Relaxed structures: I-42d MgGeP2(110) on Pnma Ca2Sn(001)

2 cells of MgGeP2(110) on 2 of Ca2Sn(001), with [1-10] along [100]; the film is strained by −2.7% and −4.8% in the plane and +3.6% along its normal. The learned potential PET-MAD placed the film on the substrate, for up to three pairs of terminations. DFT then relaxed up to 6 Å on each side of the interface, with the rest of the substrate held and the rest of the film rigid, and the same atoms of each slab alone.

The interface (40 Ca, 18 Ge, 18 Mg, 36 P and 20 Sn atoms), relaxed in r2SCAN+rVV10:
132
Lattice="0 7.9072 0 -10.081 0 0 0 0 56" pbc="T T F"
Ca -6.301 3.78 7.349
Ca -1.261 3.78 7.349
Sn -8.822 2.051 7.913
Sn -3.781 2.051 7.913
Ca -8.829 6.814 8.045
Ca -3.788 6.814 8.045
Ca -6.302 1.148 9.51
Ca -1.262 1.148 9.51
Sn -6.306 5.927 9.813
Sn -1.266 5.927 9.813
Ca -8.821 3.787 10.595
Ca -3.78 3.787 10.595
Ca -8.818 7.76 11.803
Ca -3.778 7.76 11.803
Sn -6.301 1.98 12.547
Sn -1.26 1.98 12.547
Ca -6.301 5.196 12.912
Ca -1.26 5.196 12.912
Ca -8.821 2.712 14.265
Ca -3.78 2.712 14.265
Sn -8.821 5.927 14.63
Sn -3.78 5.927 14.63
Ca -6.301 0.179 15.34
Ca -1.26 0.179 15.34
Ca -6.301 4.132 16.603
Ca -1.26 4.132 16.603
Sn -8.821 1.973 17.313
Sn -3.78 1.973 17.313
Ca -8.821 6.665 17.678
Ca -3.78 6.665 17.678
Ca -6.301 1.242 19.031
Ca -1.26 1.242 19.031
Sn -6.301 5.934 19.396
Sn -1.26 5.934 19.396
Ca -8.821 3.775 20.105
Ca -3.78 3.775 20.105
Ca -8.821 7.728 21.369
Ca -3.78 7.728 21.369
Sn -6.301 1.98 22.079
Sn -1.26 1.98 22.079
Ca -6.301 5.196 22.444
Ca -1.26 5.196 22.444
Ca -8.821 2.712 23.797
Ca -3.78 2.712 23.797
Sn -8.821 5.927 24.162
Sn -3.78 5.927 24.162
Ca -6.277 0.186 24.853
Ca -1.273 0.171 24.872
Ca -6.321 3.979 26.106
Ca -1.225 4.032 26.13
Sn -3.776 1.849 26.752
Sn -8.829 1.923 26.853
Ca -8.783 6.685 27.186
Ca -3.768 6.626 27.27
Ca -1.348 1.015 28.653
Ca -6.236 1.168 28.772
Sn -6.271 5.763 28.798
Sn -1.124 5.643 28.862
Ca -3.758 3.725 29.397
Ca -8.806 3.573 29.642
P -2.951 1.014 31.045
P -7.136 5.09 31.184
Ge -1.518 7.022 31.22
P -7.42 1.277 31.365
Ge -5.889 3.088 31.402
Mg -5.51 7.06 31.38
P -3.033 5.326 31.647
Mg -1.961 3.097 32.109
P -0.099 7.156 33.114
Ge -8.779 1.088 33.261
Mg -8.586 5.22 33.303
P -9.997 3.074 33.544
Mg -3.574 0.96 33.602
P -4.947 3.071 33.571
Ge -3.83 5.067 33.797
P -5.1 6.952 33.846
P -7.766 1.022 35.39
Mg -0.937 7.095 35.537
Ge -1.118 3.123 35.604
P -2.379 5.039 35.576
Mg -6.313 3.064 35.676
P -7.628 5.215 35.725
Ge -6.367 7.132 35.712
P -2.39 1.215 35.8
P -10.062 3.218 37.601
P -5.022 7.172 37.601
Mg -8.706 1.139 37.742
Ge -3.717 1.141 37.741
Ge -8.757 5.095 37.741
Mg -3.665 5.093 37.742
P -5.025 3.014 37.882
P -10.066 6.968 37.882
P -2.504 1.037 39.704
P -7.545 4.991 39.704
Ge -6.238 3.118 39.846
Mg -1.146 3.115 39.846
Mg -6.186 7.069 39.846
Ge -1.197 7.072 39.846
P -7.542 1.241 39.986
P -2.502 5.195 39.986
P -5.022 3.218 41.81
P -10.062 7.172 41.81
Ge -8.757 1.141 41.95
Ge -3.717 5.095 41.95
Mg -3.665 1.139 41.951
Mg -8.706 5.093 41.951
P -10.066 3.014 42.091
P -5.025 6.968 42.091
P -7.559 1.036 43.937
P -2.518 4.989 43.937
Mg -6.189 3.127 44.041
Ge -1.213 3.108 44.039
Ge -6.254 7.062 44.039
Mg -1.149 7.081 44.041
P -2.533 1.242 44.21
P -7.574 5.196 44.21
P -10.046 3.201 45.974
P -5.005 7.155 45.974
Ge -3.748 1.16 46.196
Ge -8.788 5.113 46.196
Mg -8.654 1.14 46.269
P -5.043 3.058 46.308
Mg -3.613 5.094 46.269
P -0.002 7.011 46.308
Ge -6.696 2.96 47.878
Ge -1.655 6.913 47.878
Mg -1.398 3.127 48.024
Mg -6.439 7.08 48.024
P -2.745 0.978 48.285
P -7.785 4.931 48.285
P -7.72 1.207 48.683
P -2.68 5.161 48.683

The strained slab of I-42d MgGeP2(110) alone (18 Ge, 18 Mg and 36 P atoms), relaxed in r2SCAN+rVV10:
72
Lattice="0 7.9072 0 -10.081 0 0 0 0 30.72" pbc="T T F"
P -2.682 1.06 6.516
P -7.722 5.013 6.516
P -7.781 1.289 6.915
P -2.741 5.242 6.916
Mg -1.377 3.103 7.163
Mg -6.417 7.057 7.163
Ge -6.686 3.264 7.306
Ge -1.645 7.217 7.306
Mg -3.591 1.097 8.943
P -5.033 3.148 8.877
Mg -8.631 5.051 8.942
P -10.074 7.101 8.877
Ge -8.774 1.104 9.004
Ge -3.734 5.058 9.004
P -10.047 3.008 9.222
P -5.006 6.962 9.223
P -7.568 1.014 10.993
P -2.527 4.968 10.994
Mg -6.173 3.081 11.159
Ge -1.201 3.105 11.167
Mg -1.132 7.034 11.159
Ge -6.241 7.058 11.167
P -2.508 1.223 11.264
P -7.549 5.176 11.264
P -10.053 3.194 13.115
P -5.013 7.148 13.115
Mg -8.697 1.115 13.256
Ge -3.708 1.117 13.255
Ge -8.748 5.071 13.255
Mg -3.656 5.069 13.256
P -5.016 2.99 13.396
P -10.056 6.944 13.396
P -2.495 1.013 15.218
P -7.536 4.967 15.218
Ge -6.229 3.095 15.36
Mg -1.137 3.091 15.36
Mg -6.177 7.045 15.36
Ge -1.188 7.048 15.36
P -7.533 1.218 15.5
P -2.493 5.171 15.5
P -5.013 3.194 17.324
P -10.053 7.148 17.324
Ge -8.748 1.117 17.464
Mg -3.656 1.115 17.465
Mg -8.697 5.069 17.465
Ge -3.708 5.071 17.464
P -10.056 2.99 17.605
P -5.016 6.944 17.605
P -7.55 1.012 19.452
P -2.509 4.965 19.452
Mg -6.18 3.103 19.555
Ge -1.204 3.084 19.554
Ge -6.245 7.038 19.554
Mg -1.14 7.057 19.555
P -2.524 1.218 19.725
P -7.565 5.172 19.725
P -10.037 3.178 21.488
P -4.996 7.131 21.488
Ge -3.739 1.136 21.711
Ge -8.779 5.09 21.711
Mg -8.645 1.116 21.783
P -5.034 3.034 21.822
Mg -3.604 5.07 21.783
P -10.074 6.988 21.822
Ge -6.687 2.936 23.393
Ge -1.646 6.889 23.393
Mg -1.389 3.103 23.538
Mg -6.429 7.057 23.538
P -2.736 0.954 23.8
P -7.776 4.908 23.8
P -7.711 1.183 24.197
P -2.671 5.137 24.197
